Relaxed structures from a DFT study of these cases:
- (cyclopentadienyl)tris(dimethylamido)hafnium adsorbed on a full inhibitor layer of 2,2,6,6-tetramethyl-3,5-heptanedione (enol) (bound by Hthd + OH* → C11H19O2* + H2O; 1.4 per nm²) on amorphous SiO2 with 4.1 OH per nm²
- the reaction O-H* + HfCp(NMe2)3 → O-Hf(C5H5)(NMe2)2* + HNMe2 (HfCp(NMe2)3 = (cyclopentadienyl)tris(dimethylamido)hafnium) at a full inhibitor layer of 2,2,6,6-tetramethyl-3,5-heptanedione (enol) (bound by Hthd + OH* → C11H19O2* + H2O; 1.4 per nm²) on amorphous SiO2 with 4.1 OH per nm²
- the reaction [C11H19O2]* + HfCp(NMe2)3 → NMe2* + [C11H19O2]Hf(C5H5)(NMe2)2 (HfCp(NMe2)3 = (cyclopentadienyl)tris(dimethylamido)hafnium) at a full inhibitor layer of 2,2,6,6-tetramethyl-3,5-heptanedione (enol) (bound by Hthd + OH* → C11H19O2* + H2O; 1.4 per nm²) on amorphous SiO2 with 4.1 OH per nm²
- (cyclopentadienyl)tris(dimethylamido)hafnium adsorbed on a full inhibitor layer of 2,2,6,6-tetramethyl-3,5-heptanedione (enol) (bound by Hthd + OH* → C11H19O2* + H2O; 1.4 per nm²), less one molecule per cell, on amorphous SiO2 with 4.1 OH per nm²
- the reaction O-H* + HfCp(NMe2)3 → O-Hf(C5H5)(NMe2)2* + HNMe2 (HfCp(NMe2)3 = (cyclopentadienyl)tris(dimethylamido)hafnium) at a full inhibitor layer of 2,2,6,6-tetramethyl-3,5-heptanedione (enol) (bound by Hthd + OH* → C11H19O2* + H2O; 1.4 per nm²), less one molecule per cell, on amorphous SiO2 with 4.1 OH per nm²
- the reaction [C11H19O2]* + HfCp(NMe2)3 → NMe2* + [C11H19O2]Hf(C5H5)(NMe2)2* (HfCp(NMe2)3 = (cyclopentadienyl)tris(dimethylamido)hafnium) at a full inhibitor layer of 2,2,6,6-tetramethyl-3,5-heptanedione (enol) (bound by Hthd + OH* → C11H19O2* + H2O; 1.4 per nm²), less one molecule per cell, on amorphous SiO2 with 4.1 OH per nm²

They can include metastable forms and reference structures, such as a clean host or a free molecule. Learned potentials proposed many of the starting structures, and made any amorphous part.

A slab (C33H71HfN3O62Si29), relaxed in r2SCAN+rVV10 with the first 34 atoms held:
199
Lattice="12.0481 0 0 -0.1842 12.0409 0 0 0 30" pbc="T T F"
H 6.495 8.504 6
H 1.397 2.37 6.221
H 5.891 4.253 6.189
H 11.44 11.547 6.236
O 0.269 11.591 6.618
O 0.771 2.226 6.933
O 8.161 3.645 7.092
H 10.633 4.226 7.212
Si 6.606 3.958 7.436
Si 6.571 8.685 7.449
Si 0.771 0.764 7.654
O 7.192 10.182 7.744
H 2.94 4.14 7.884
Si 9.444 3.98 8.027
O 5.941 2.668 8.148
O 7.549 7.546 8.092
O 5.076 8.57 8.086
O 2.237 0.405 8.21
O 6.488 5.182 8.481
O 9.145 0.083 8.704
O 11.695 0.874 8.784
O 9.067 5.368 8.81
O 3.884 10.753 8.875
O 9.703 2.679 8.951
Si 7.654 6.183 8.968
Si 7.948 10.878 9.001
Si 3.326 0.06 9.346
Si 10.2 1.178 9.301
Si 4.285 9.267 9.312
O 8.806 9.659 9.647
O 2.968 8.441 9.835
O 6.863 11.426 10.101
O 5.329 9.28 10.562
O 2.308 11.819 10.685
Si 2.98 4.286 9.328
O 3.051 5.881 9.458
O 4.49 1.144 9.658
Si 5.366 2.508 9.697
O 4.328 3.701 10.001
O 1.702 3.643 10.109
O 7.325 6.447 10.531
Si 2.853 7.017 10.554
O 10.259 1.047 10.899
O 6.454 2.615 10.937
O 1.377 6.808 11.188
Si 9.192 9.483 11.219
O 10.654 10.062 11.491
O 11.665 3.142 11.65
Si 1.224 3.31 11.628
O 4.115 7.034 11.593
Si 7.068 11.463 11.706
O 8.974 3.127 11.845
O 9.001 7.973 11.752
Si 4.935 8.419 11.904
Si 10.359 2.239 12.003
Si 7.643 7.104 11.967
Si 1.992 0.328 12.108
O 2.003 1.959 12.115
O 8.164 10.357 12.112
O 7.849 0.827 12.171
Si 7.541 2.404 12.16
O 0.285 11.916 12.305
O 6.394 8.021 12.473
O 1.593 4.603 12.572
Si 1.08 6.15 12.639
O 5.799 11.204 12.668
O 3.885 9.304 12.762
Si 11.44 10.664 12.768
O 7.858 6.008 13.128
O 11.592 6.255 13.16
O 0.353 9.42 13.167
O 2.695 11.666 13.28
O 10.459 1.642 13.461
O 1.884 7.165 13.642
O 7.232 2.753 13.743
H 5.799 5.162 13.902
Si 3.324 10.298 13.91
H 4.047 5.117 14.002
O 10.482 11.215 13.953
H 8.781 3.754 14.141
Si 1.134 8.499 14.235
H 7.879 10.087 14.219
H 2.425 2.364 14.27
Si 5.949 11.205 14.313
H 4.115 7.559 14.372
C 4.964 5.043 14.59
Si 8.436 5.859 14.641
H 5.86 7.795 14.629
H 0.937 3.232 14.685
Si 11.211 6.581 14.736
Si 10.338 0.596 14.773
O 6.263 0.662 14.837
O 9.155 4.404 14.754
O 9.638 6.931 14.841
O 2.261 9.483 14.842
O 7.135 10.23 14.813
O 4.535 10.681 14.891
H 5.02 4.04 15.022
C 1.902 2.899 15.057
C 4.922 7.522 15.1
O 8.829 1.058 15.217
Si 7.361 1.81 15.157
O 0.012 7.885 15.231
H 2.488 3.782 15.303
O 11.604 1.499 15.527
H 11.139 4.547 15.48
O 11.676 5.332 15.656
C 4.952 6.11 15.689
H 3.244 0.538 15.759
H 2.819 6.069 15.813
O 7.37 6.127 15.81
H 4.718 8.25 15.886
C 0.627 1.034 16.127
C 1.759 2.021 16.295
O 10.213 11.521 16.349
C 3.076 1.288 16.53
H 3.902 1.996 16.477
C 3.663 5.968 16.498
C 6.22 6.087 16.515
O 7.054 2.489 16.562
H 10.135 8.709 16.6
C 0.466 11.813 16.672
H 5.335 0.11 16.89
C 11.299 11.143 16.908
H 9.364 2.077 17.012
H 3.585 5.002 16.985
H 0.931 8.999 16.97
H 7.7 11.3 17.017
H 1.37 11.448 17.125
H 0.475 3.454 17.329
H 10.494 4.149 17.339
H 8.732 4.358 17.325
H 3.561 6.751 17.251
H 3.117 0.803 17.506
C 1.412 2.924 17.494
H 4.921 3.557 17.592
H 2.19 3.677 17.6
C 10.093 9.08 17.622
H 9.14 9.596 17.742
C 5.714 11.974 17.788
C 9.564 3.907 17.855
C 6.204 6.257 17.851
C 11.266 10.009 17.928
C 7.061 11.543 17.854
N 9.36 2.453 17.957
C 0.556 9.246 17.955
H 11.366 1.799 18.152
H 5.22 6.251 18.287
H 10.099 8.225 18.296
H 1.353 2.359 18.426
O 8.467 6.564 18.49
H 0.404 8.312 18.497
H 1.326 9.811 18.485
C 4.617 3.462 18.635
C 10.436 1.808 18.714
Hf 7.215 1.868 18.7
H 3.807 2.721 18.706
C 7.277 6.695 18.732
H 9.619 4.337 18.849
H 6.225 9.186 18.822
H 10.15 0.79 18.948
H 4.184 4.421 18.958
C 5.429 0.135 19.103
H 4.864 8.141 19.243
C 7.418 11.497 19.219
H 4.447 0.488 19.383
C 11.112 10.581 19.351
N 5.735 3.093 19.459
H 10.136 11.027 19.511
H 10.592 2.341 19.65
C 5.813 8.544 19.602
H 8.363 11.17 19.614
H -0.171 11.328 19.573
C 6.794 7.431 20.003
C 6.299 11.892 19.991
H 8.517 8.742 20.087
H 11.22 9.757 20.059
H 8.023 4.232 20.21
H 5.218 5.982 20.433
N 8.192 2.152 20.54
H 5.599 9.169 20.471
C 7.997 8.028 20.725
C 5.265 2.985 20.828
H 4.463 2.23 20.92
C 8.454 3.527 20.921
C 6.066 6.454 20.931
H 9.533 3.745 21.012
H 8.711 7.251 21.003
H 6.259 11.974 21.065
H 4.834 3.933 21.174
H 6.726 5.664 21.289
H 8.627 0.249 21.358
H 6.071 2.697 21.5
C 8.731 1.308 21.579
H 7.667 8.544 21.63
H 9.805 1.502 21.744
H 5.681 6.998 21.798
H 8.016 3.751 21.909
H 8.238 1.497 22.549

A slab (C31H64HfN2O62Si29), relaxed in r2SCAN+rVV10 with the first 34 atoms held:
189
Lattice="12.0481 0 0 -0.1842 12.0409 0 0 0 30" pbc="T T F"
H 6.495 8.504 6
H 1.397 2.37 6.221
H 5.891 4.253 6.189
H 11.44 11.547 6.236
O 0.269 11.591 6.618
O 0.771 2.226 6.933
O 8.161 3.645 7.092
H 10.633 4.226 7.212
Si 6.606 3.958 7.436
Si 6.571 8.685 7.449
Si 0.771 0.764 7.654
O 7.192 10.182 7.744
H 2.94 4.14 7.884
Si 9.444 3.98 8.027
O 5.941 2.668 8.148
O 7.549 7.546 8.092
O 5.076 8.57 8.086
O 2.237 0.405 8.21
O 6.488 5.182 8.481
O 9.145 0.083 8.704
O 11.695 0.874 8.784
O 9.067 5.368 8.81
O 3.884 10.753 8.875
O 9.703 2.679 8.951
Si 7.654 6.183 8.968
Si 7.948 10.878 9.001
Si 3.326 0.06 9.346
Si 10.2 1.178 9.301
Si 4.285 9.267 9.312
O 8.806 9.659 9.647
O 2.968 8.441 9.835
O 6.863 11.426 10.101
O 5.329 9.28 10.562
O 2.308 11.819 10.685
Si 2.968 4.288 9.33
O 2.967 5.883 9.485
O 4.479 1.157 9.659
Si 5.357 2.522 9.685
O 4.334 3.728 9.989
O 1.718 3.597 10.112
O 7.329 6.461 10.525
Si 2.825 7.028 10.582
O 10.278 1.068 10.898
O 6.469 2.642 10.892
Si 9.193 9.498 11.221
O 1.375 6.832 11.293
O 10.656 10.081 11.484
Si 1.262 3.314 11.647
O 4.117 7.029 11.584
O 11.696 3.182 11.654
Si 7.078 11.496 11.7
O 8.987 3.167 11.827
O 9.004 7.991 11.757
Si 4.958 8.397 11.909
Si 10.377 2.283 11.971
Si 7.673 7.08 11.972
Si 2.011 0.333 12.113
O 7.86 0.868 12.143
Si 7.542 2.449 12.121
O 8.165 10.379 12.11
O 2.023 1.963 12.168
O 0.305 11.928 12.309
O 6.397 7.957 12.512
O 1.7 4.598 12.572
Si 1.163 6.129 12.748
O 5.801 11.243 12.653
O 3.936 9.263 12.82
Si 11.439 10.688 12.762
O 7.983 5.939 13.062
O 0.343 9.435 13.173
O 2.734 11.663 13.26
O 10.455 1.716 13.437
O 11.736 6.069 13.426
O 7.129 2.802 13.666
O 1.934 7.208 13.713
Si 3.352 10.306 13.913
O 10.466 11.278 13.913
H 9.363 3.805 14.069
H 5.342 5.569 14.182
H 7.885 10.144 14.16
Si 1.142 8.543 14.255
Si 5.954 11.254 14.295
H 2.258 2.736 14.354
Si 8.526 5.796 14.592
Si 10.315 0.666 14.74
H 3.669 5.625 14.73
O 6.231 0.711 14.824
O 9.682 6.917 14.812
O 7.168 10.307 14.784
H 0.786 3.545 14.943
O 9.127 4.317 14.85
Si 11.26 6.583 14.923
H 5.769 8.005 14.901
O 2.259 9.546 14.853
O 4.556 10.712 14.892
Si 7.348 1.868 15.037
C 4.693 5.428 15.046
O 8.788 1.122 15.12
C 1.77 3.175 15.222
O 0.03 7.961 15.27
H 4.033 8.018 15.266
H 4.773 4.385 15.365
O 11.603 1.593 15.458
O 7.284 6.133 15.546
H 2.37 4.023 15.55
H 3.227 0.789 15.681
C 5.024 7.833 15.674
C 0.594 1.148 16.091
O 11.598 5.503 16.068
C 5.058 6.39 16.188
H 10.095 9.002 16.274
O 10.171 11.678 16.266
C 1.683 2.161 16.355
C 3.03 1.464 16.516
H 3.827 2.209 16.516
O 7.017 2.506 16.486
H 5.2 8.544 16.485
C 6.485 6.13 16.606
C 0.435 11.904 16.605
H 10.873 5.38 16.706
C 11.258 11.262 16.807
H 3.052 6.545 16.918
H 4.832 11.869 16.876
H 7.392 11.061 16.981
H 1.326 11.522 17.071
H 0.767 8.929 17.196
H 9.494 2.87 17.29
C 4.036 6.273 17.31
C 9.993 9.216 17.334
H 3.095 0.903 17.449
H 0.36 3.444 17.51
O 9.236 5.737 17.499
H 9.009 9.659 17.481
C 1.292 2.899 17.651
H 3.973 5.261 17.699
C 11.107 10.152 17.821
C 6.787 11.374 17.82
C 5.432 11.796 17.766
H 2.07 3.628 17.886
C 6.933 6.049 17.881
H 10.035 8.269 17.868
H 10.68 1.845 18.129
H 4.429 3.345 18.124
H 4.256 6.954 18.136
C 0.361 9.393 18.091
C 9.885 2.591 18.271
C 8.326 6.016 18.282
Hf 6.989 1.769 18.366
H 1.188 2.211 18.494
H 1.121 10.04 18.532
H 10.349 3.488 18.704
H 6.186 6.114 18.657
H 0.157 8.6 18.813
H 9.884 11.56 18.933
C 5.202 0.076 19.074
N 8.84 2.073 19.14
C 10.698 10.863 19.123
C 4.521 3.319 19.212
C 7.187 11.421 19.176
H 10.681 6.997 19.325
H 4.231 0.451 19.363
H 8.531 8.541 19.465
H 11.54 11.422 19.537
H 3.765 2.609 19.593
N 5.862 2.973 19.603
H 4.238 4.313 19.592
H 8.152 11.15 19.567
C 8.633 6.373 19.749
H 10.535 5.329 19.855
H 6.995 7.817 19.928
H 10.377 10.125 19.863
C 6.106 11.887 19.946
C 10.138 6.335 19.999
C 8.074 7.767 20.08
H 10.276 1.161 20.395
H 8.239 4.329 20.372
C 9.366 1.773 20.452
H 6.868 5.406 20.585
C 7.952 5.343 20.653
H 6.293 0.005 21.014
H 9.637 2.692 20.996
C 5.936 2.895 21.044
H 10.345 6.64 21.027
H 8.637 1.231 21.058
H 8.276 7.996 21.13
H 5.258 2.124 21.449
H 6.948 2.668 21.383
H 5.643 3.847 21.51
H 8.241 5.523 21.692

A slab (C22H53HfN3O61Si29), relaxed in r2SCAN+rVV10 with the first 34 atoms held:
169
Lattice="12.0481 0 0 -0.1842 12.0409 0 0 0 30" pbc="T T F"
H 6.495 8.504 6
H 1.397 2.37 6.221
H 5.891 4.253 6.189
H 11.44 11.547 6.236
O 0.269 11.591 6.618
O 0.771 2.226 6.933
O 8.161 3.645 7.092
H 10.633 4.226 7.212
Si 6.606 3.958 7.436
Si 6.571 8.685 7.449
Si 0.771 0.764 7.654
O 7.192 10.182 7.744
H 2.94 4.14 7.884
Si 9.444 3.98 8.027
O 5.941 2.668 8.148
O 7.549 7.546 8.092
O 5.076 8.57 8.086
O 2.237 0.405 8.21
O 6.488 5.182 8.481
O 9.145 0.083 8.704
O 11.695 0.874 8.784
O 9.067 5.368 8.81
O 3.884 10.753 8.875
O 9.703 2.679 8.951
Si 7.654 6.183 8.968
Si 7.948 10.878 9.001
Si 3.326 0.06 9.346
Si 10.2 1.178 9.301
Si 4.285 9.267 9.312
O 8.806 9.659 9.647
O 2.968 8.441 9.835
O 6.863 11.426 10.101
O 5.329 9.28 10.562
O 2.308 11.819 10.685
Si 3.006 4.293 9.338
O 3.008 5.89 9.475
O 4.473 1.162 9.662
Si 5.368 2.514 9.671
O 4.377 3.739 9.991
O 1.795 3.604 10.176
O 7.29 6.445 10.517
Si 2.855 7.023 10.584
O 6.533 2.624 10.812
O 10.326 1.065 10.901
Si 9.22 9.473 11.205
O 1.421 6.793 11.308
O 10.716 9.978 11.47
O 11.728 3.217 11.599
O 4.143 7.037 11.585
Si 1.293 3.307 11.692
O 9.01 7.957 11.692
Si 7.116 11.464 11.713
O 9.051 3.143 11.806
Si 7.653 7.103 11.935
Si 4.965 8.412 11.917
Si 10.447 2.299 11.955
Si 7.601 2.432 12.026
Si 2.015 0.292 12.137
O 7.914 0.852 12.094
O 8.223 10.373 12.089
O 1.984 1.925 12.235
O 0.333 11.81 12.343
O 6.415 8.014 12.498
O 1.667 4.572 12.673
O 5.887 11.225 12.743
Si 1.168 6.126 12.771
Si 11.456 10.574 12.774
O 3.965 9.254 12.866
O 7.933 6.016 13.085
O 11.695 6.186 13.347
O 0.309 9.336 13.298
O 2.756 11.627 13.272
O 10.7 1.72 13.426
O 7.117 2.797 13.531
O 1.963 7.161 13.76
O 10.409 11.182 13.866
Si 3.37 10.287 13.961
Si 1.18 8.472 14.359
Si 5.99 11.238 14.392
Si 10.272 0.598 14.53
Si 8.25 6.359 14.646
H 4.843 4.142 14.704
O 9.657 7.183 14.716
Si 11.174 6.647 14.841
O 6.278 0.716 14.905
O 8.787 1.084 14.916
Si 7.377 1.906 14.894
O 2.291 9.508 14.904
O 7.122 10.223 14.927
O 4.563 10.716 14.944
H 6.969 8.15 15.112
H 4.618 2.538 15.419
H 3.277 3.684 15.388
O 8.52 4.979 15.44
O 7.077 7.216 15.352
O 0.102 7.84 15.399
H 7.931 10.502 15.407
C 4.363 3.593 15.527
H 7.85 4.252 15.538
H 1.99 0.944 15.56
O 11.387 0.956 15.695
H 0.587 3.049 15.831
H 10.449 4.881 15.861
O 11.248 5.428 15.905
H 4.572 6.093 16.111
O 7.235 2.865 16.156
O 9.359 11.038 16.257
C 2.13 0.932 16.642
N 4.771 4.122 16.822
C 11.751 0.697 16.939
H 3 1.548 16.873
C 0.709 2.971 16.91
H 8.396 8.636 16.929
H 5.037 0.403 16.951
H 3.155 5.492 16.984
C 4.256 5.477 16.964
H 2.145 11.946 16.959
H 1.582 3.56 17.199
H 8.532 4.032 17.291
H 7.673 0.377 17.436
C 0.902 1.52 17.36
H 11.883 3.419 17.382
H 10.867 8.422 17.444
C 9.907 10.94 17.37
H 7.413 6.078 17.738
H 7.402 9.852 17.74
C 10.983 11.808 17.746
C 5.519 0.732 17.858
H 4.631 5.942 17.874
C 8.228 9.15 17.873
Hf 6.134 3.165 18.003
H 9.169 6.126 17.99
C 6.904 0.698 18.123
N 8.278 4.221 18.258
C 8.229 5.697 18.35
C 10.651 8.844 18.426
C 9.489 9.852 18.36
H 7.919 8.409 18.612
H 9.586 2.645 18.744
H 11.404 11.689 18.73
H 11.566 9.302 18.805
C 1.114 1.5 18.873
H 10.294 4.267 18.916
C 4.871 1.256 19.008
H 3.809 1.387 19.132
H 1.892 2.22 19.13
C 9.387 3.67 19.059
H 3.635 4.118 19.094
H 10.376 8.03 19.103
H 1.43 0.52 19.239
C 7.112 1.201 19.43
H 0.207 1.796 19.406
H 8.065 6.001 19.381
N 5.663 4.404 19.627
C 9.237 10.427 19.76
H 8.386 11.108 19.757
H 8.064 1.315 19.926
C 4.245 4.415 19.95
C 5.857 1.531 19.979
H 9.136 3.669 20.119
H 10.104 10.947 20.169
H 3.912 5.419 20.255
H 9 9.602 20.437
H 7.461 4.596 20.708
H 4.011 3.732 20.787
C 6.389 4.734 20.826
H 5.683 1.954 20.957
H 6.217 5.776 21.143
H 6.08 4.099 21.677

A slab (C22H53HfN3O61Si29), relaxed in r2SCAN+rVV10 with the first 34 atoms held:
169
Lattice="12.0481 0 0 -0.1842 12.0409 0 0 0 30" pbc="T T F"
H 6.495 8.504 6
H 1.397 2.37 6.221
H 5.891 4.253 6.189
H 11.44 11.547 6.236
O 0.269 11.591 6.618
O 0.771 2.226 6.933
O 8.161 3.645 7.092
H 10.633 4.226 7.212
Si 6.606 3.958 7.436
Si 6.571 8.685 7.449
Si 0.771 0.764 7.654
O 7.192 10.182 7.744
H 2.94 4.14 7.884
Si 9.444 3.98 8.027
O 5.941 2.668 8.148
O 7.549 7.546 8.092
O 5.076 8.57 8.086
O 2.237 0.405 8.21
O 6.488 5.182 8.481
O 9.145 0.083 8.704
O 11.695 0.874 8.784
O 9.067 5.368 8.81
O 3.884 10.753 8.875
O 9.703 2.679 8.951
Si 7.654 6.183 8.968
Si 7.948 10.878 9.001
Si 3.326 0.06 9.346
Si 10.2 1.178 9.301
Si 4.285 9.267 9.312
O 8.806 9.659 9.647
O 2.968 8.441 9.835
O 6.863 11.426 10.101
O 5.329 9.28 10.562
O 2.308 11.819 10.685
Si 3.007 4.287 9.333
O 3.014 5.885 9.453
O 4.474 1.161 9.663
Si 5.368 2.513 9.669
O 4.376 3.738 9.992
O 1.796 3.591 10.165
O 7.308 6.433 10.523
Si 2.864 7.014 10.565
O 6.54 2.632 10.799
O 10.335 1.082 10.906
Si 9.207 9.486 11.215
O 1.426 6.776 11.279
O 10.687 10.016 11.523
O 11.733 3.232 11.601
O 4.155 7.019 11.561
Si 1.301 3.296 11.684
O 9.023 7.963 11.691
Si 7.098 11.474 11.717
O 9.046 3.149 11.84
Si 7.676 7.095 11.938
Si 4.98 8.389 11.907
Si 10.451 2.315 11.962
Si 7.589 2.435 12.026
Si 2.016 0.273 12.138
O 7.918 0.859 12.074
O 8.188 10.365 12.095
O 1.973 1.907 12.229
O 0.345 11.78 12.399
O 6.428 7.994 12.489
O 1.703 4.559 12.654
Si 1.193 6.111 12.744
O 5.864 11.273 12.75
Si 11.432 10.575 12.842
O 3.998 9.212 12.884
O 7.976 6.028 13.102
O 2.795 11.582 13.216
O 11.725 6.153 13.327
O 10.733 1.75 13.442
O 0.231 9.305 13.38
O 7.048 2.798 13.513
O 1.981 7.162 13.717
Si 3.38 10.256 13.949
O 10.415 11.214 13.955
Si 1.178 8.434 14.37
Si 5.951 11.271 14.402
Si 10.23 0.655 14.533
Si 8.287 6.391 14.661
O 8.716 1.091 14.817
Si 11.232 6.559 14.844
O 9.732 7.139 14.751
O 6.21 0.743 14.948
Si 7.32 1.924 14.886
H 4.748 4.421 14.913
O 2.285 9.489 14.885
O 7.099 10.258 14.898
H 1.365 1.682 15.026
H 7.052 8.248 15.036
O 4.534 10.723 14.953
H 1.554 12 15.186
O 7.157 7.327 15.328
O 0.172 7.726 15.436
O 8.484 5.017 15.483
H 7.815 10.537 15.515
H 7.807 4.295 15.558
C 1.823 0.93 15.669
H 4.568 2.872 15.742
H 2.884 1.163 15.774
C 4.389 3.945 15.837
H 10.482 4.763 15.786
O 11.305 5.273 15.834
O 11.144 1.001 15.861
H 3.301 4.101 15.883
O 7.24 2.883 16.151
H 4.918 6.436 16.195
O 9.082 11.076 16.404
C 11.802 0.34 16.815
H 4.926 0.838 16.986
C 1.15 0.874 17.044
H 0.477 2.951 17.011
N 5.051 4.502 17.008
C 4.709 5.91 17.134
H 7.905 8.713 17.15
H 8.778 3.886 17.17
H 3.64 6.047 17.36
H 10.33 8.065 17.433
C 9.802 10.762 17.362
C 11.102 11.349 17.532
H 7.466 0.374 17.623
C 1.087 2.292 17.631
H 1.793 10.972 17.563
H 2.095 2.712 17.661
C 5.386 1.091 17.928
H 5.298 6.385 17.917
H 2.983 0.296 18.009
H 10.01 5.631 18.012
H 8.28 6.052 18.015
C 1.771 11.991 17.954
Hf 6.365 3.379 18.082
C 7.943 9.238 18.103
H 7.216 10.052 18.077
N 8.685 3.988 18.177
C 6.729 0.83 18.27
H 11.725 10.947 18.311
H 9.548 2.073 18.354
C 9.035 5.399 18.448
C 10.33 8.565 18.403
C 9.348 9.746 18.409
H 10.7 3.418 18.502
H 0.689 2.281 18.649
H 11.354 8.866 18.626
C 9.692 3.077 18.754
H 7.635 8.536 18.882
C 4.775 1.746 19.033
H 1.379 11.972 18.974
H 3.751 2.078 19.098
H 10.019 7.846 19.164
H 4.181 4.914 19.37
H 9.074 5.573 19.52
C 6.948 1.311 19.583
N 6.255 4.683 19.722
H 9.596 3.045 19.839
C 9.36 10.419 19.791
H 8.665 11.261 19.818
H 7.877 1.279 20.132
C 5.742 1.866 20.054
H 10.352 10.776 20.071
C 4.92 5.06 20.157
H 4.877 6.118 20.459
H 9.036 9.696 20.543
H 8.086 4.259 20.682
C 7.124 4.733 20.872
H 5.59 2.329 21.016
H 4.598 4.468 21.032
H 7.317 5.765 21.21
H 6.681 4.205 21.736

A slab (C22H53HfN3O61Si29), relaxed in r2SCAN+rVV10 with the first 34 atoms held:
169
Lattice="12.0481 0 0 -0.1842 12.0409 0 0 0 30" pbc="T T F"
H 6.495 8.504 6
H 1.397 2.37 6.221
H 5.891 4.253 6.189
H 11.44 11.547 6.236
O 0.269 11.591 6.618
O 0.771 2.226 6.933
O 8.161 3.645 7.092
H 10.633 4.226 7.212
Si 6.606 3.958 7.436
Si 6.571 8.685 7.449
Si 0.771 0.764 7.654
O 7.192 10.182 7.744
H 2.94 4.14 7.884
Si 9.444 3.98 8.027
O 5.941 2.668 8.148
O 7.549 7.546 8.092
O 5.076 8.57 8.086
O 2.237 0.405 8.21
O 6.488 5.182 8.481
O 9.145 0.083 8.704
O 11.695 0.874 8.784
O 9.067 5.368 8.81
O 3.884 10.753 8.875
O 9.703 2.679 8.951
Si 7.654 6.183 8.968
Si 7.948 10.878 9.001
Si 3.326 0.06 9.346
Si 10.2 1.178 9.301
Si 4.285 9.267 9.312
O 8.806 9.659 9.647
O 2.968 8.441 9.835
O 6.863 11.426 10.101
O 5.329 9.28 10.562
O 2.308 11.819 10.685
Si 2.999 4.289 9.336
O 3.023 5.888 9.456
O 4.477 1.158 9.663
Si 5.365 2.514 9.666
O 4.363 3.729 9.993
O 1.777 3.62 10.176
O 7.32 6.423 10.535
Si 2.857 7.017 10.566
O 6.547 2.643 10.779
O 10.316 1.055 10.898
Si 9.21 9.488 11.214
O 1.411 6.776 11.268
O 10.699 10.007 11.491
O 11.728 3.184 11.63
O 4.137 7.03 11.577
Si 1.288 3.299 11.693
O 9.011 7.969 11.709
Si 7.104 11.482 11.714
O 9.059 3.14 11.825
Si 4.967 8.401 11.909
Si 10.441 2.261 11.987
Si 7.594 2.454 12.009
Si 7.666 7.096 11.952
Si 2.026 0.297 12.136
O 7.893 0.871 12.086
O 8.2 10.379 12.096
O 2.012 1.93 12.226
O 0.345 11.824 12.348
O 6.416 8.003 12.488
O 1.665 4.573 12.671
Si 1.172 6.129 12.737
Si 11.45 10.606 12.789
O 5.873 11.265 12.752
O 3.979 9.245 12.865
O 7.946 6.056 13.159
O 11.707 6.178 13.342
O 0.309 9.355 13.293
O 2.777 11.622 13.261
O 10.68 1.653 13.433
O 7.038 2.849 13.48
O 1.962 7.187 13.702
O 10.443 11.193 13.915
Si 3.393 10.286 13.952
Si 1.196 8.493 14.33
Si 5.967 11.32 14.4
Si 10.238 0.594 14.642
Si 8.239 6.506 14.698
O 9.7 7.228 14.723
O 8.737 1.203 14.833
Si 7.316 1.974 14.845
Si 11.198 6.674 14.817
O 6.21 0.792 14.922
O 2.31 9.511 14.896
O 4.578 10.707 14.949
H 7.059 8.41 15.039
O 7.156 10.361 14.951
H 1.458 2.452 15.091
H 2.318 0.917 15.259
O 7.108 7.475 15.301
H 7.965 10.744 15.336
H 3.573 6.194 15.433
O 0.143 7.841 15.39
O 11.47 1.202 15.645
O 8.329 5.199 15.671
C 2.044 1.838 15.776
H 2.597 4.773 15.802
O 11.142 5.43 15.876
H 2.965 2.367 16.02
H 9.23 5.006 15.974
H 7.442 3.801 16.058
O 9.496 11.487 16.127
O 7.128 2.882 16.152
H -0.077 5.065 16.198
C 2.965 5.726 16.22
H 5.49 5.059 16.366
H 2.111 6.378 16.418
H 8.801 8.95 16.612
C 0.018 0.759 16.723
H 4.576 3.651 16.914
C 1.274 1.534 17.067
H 0.041 3.322 17.105
C 4.87 4.673 17.188
C 10.095 11.238 17.219
N 3.724 5.524 17.433
H 10.325 8.536 17.408
H 4.729 9.277 17.417
H 6.377 7.188 17.458
H 7.381 10.892 17.483
C 11.356 11.801 17.505
C 9.319 8.932 17.568
H 2.316 11.861 17.599
C 0.81 2.851 17.72
H 0.819 9.074 17.655
H 1.659 3.533 17.829
C 2.186 0.774 18.028
H 2.485 9.541 17.988
H 5.507 4.589 18.075
H 3.081 1.37 18.212
H 8.777 8.258 18.235
C 9.374 10.331 18.2
H -0.003 6.954 18.309
C 5.922 7.638 18.327
C 5.044 8.746 18.305
C 1.611 9.056 18.418
C 7.952 10.875 18.41
H -0.172 11.509 18.4
H 0.382 2.67 18.708
N 1.908 7.703 18.828
H 7.977 11.888 18.82
H 1.712 0.587 18.994
Hf 3.688 6.725 19.073
H 7.423 10.228 19.112
C 0.681 7 19.171
H 1.261 9.673 19.264
H 3.611 3.604 19.494
H 0.895 5.979 19.493
H 11.066 9.796 19.473
C 4.663 9.03 19.64
C 10.075 10.245 19.554
C 6.077 7.232 19.673
H 6.673 6.401 20.023
H 0.137 7.503 19.987
H 3.99 9.814 19.956
H 10.168 11.224 20.028
H 9.482 9.609 20.213
C 3.387 3.935 20.509
C 5.302 8.097 20.487
N 3.318 5.377 20.569
H 2.432 3.472 20.81
H 4.162 3.53 21.179
H 5.207 8.04 21.561
C 3.025 5.835 21.909
H 2.918 6.923 21.937
H 2.08 5.409 22.28
H 3.811 5.556 22.63
